Relaxed structures: CdInPS

In CdInPS, every S atom was replaced by Se or Te. Each began in the structure of CdInPS, and the atoms and the lattice relaxed within its symmetry.

CdInPSe (R3m), relaxed in LDA (Quantum ESPRESSO):
{"group": "R3m", "cell": {"a": 4.161, "c": 20.648}, "sites": [["Cd", "3a", 0, 0, 0.0032], ["In", "3a", 0, 0, 0.4937], ["P", "3a", 0, 0, 0.1237], ["Se", "3a", 0, 0, 0.6204]]}

CdInPTe (R3m), relaxed in PBEsol (VASP):
{"group": "R3m", "cell": {"a": 4.319, "c": 21.853}, "sites": [["Cd", "3a", 0, 0, 0.9915], ["In", "3a", 0, 0, 0.5105], ["P", "3a", 0, 0, 0.8764], ["Te", "3a", 0, 0, 0.3806]]}

CdInPTe (R3m), relaxed in LDA (Quantum ESPRESSO):
{"group": "R3m", "cell": {"a": 4.274, "c": 21.599}, "sites": [["Cd", "3a", 0, 0, 0.0086], ["In", "3a", 0, 0, 0.4894], ["P", "3a", 0, 0, 0.1236], ["Te", "3a", 0, 0, 0.6194]]}

CdInPSe (R3m), held on the lattice of CdInPS, relaxed in r2SCAN (VASP):
{"group": "R3m", "cell": {"a": 4.164, "c": 20.47}, "sites": [["Cd", "3a", 0, 0, 0.9968], ["In", "3a", 0, 0, 0.507], ["P", "3a", 0, 0, 0.8753], ["Se", "3a", 0, 0, 0.3799]]}

CdInPSe (R3m), held on the lattice of CdInPS, relaxed in PBEsol (VASP):
{"group": "R3m", "cell": {"a": 4.14, "c": 20.316}, "sites": [["Cd", "3a", 0, 0, 0.997], ["In", "3a", 0, 0, 0.5069], ["P", "3a", 0, 0, 0.8756], ["Se", "3a", 0, 0, 0.3794]]}

CdInPSe (R3m), held on the lattice of CdInPS, relaxed in LDA (Quantum ESPRESSO):
{"group": "R3m", "cell": {"a": 4.094, "c": 20.08}, "sites": [["Cd", "3a", 0, 0, 0.9971], ["In", "3a", 0, 0, 0.5069], ["P", "3a", 0, 0, 0.8757], ["Se", "3a", 0, 0, 0.3793]]}
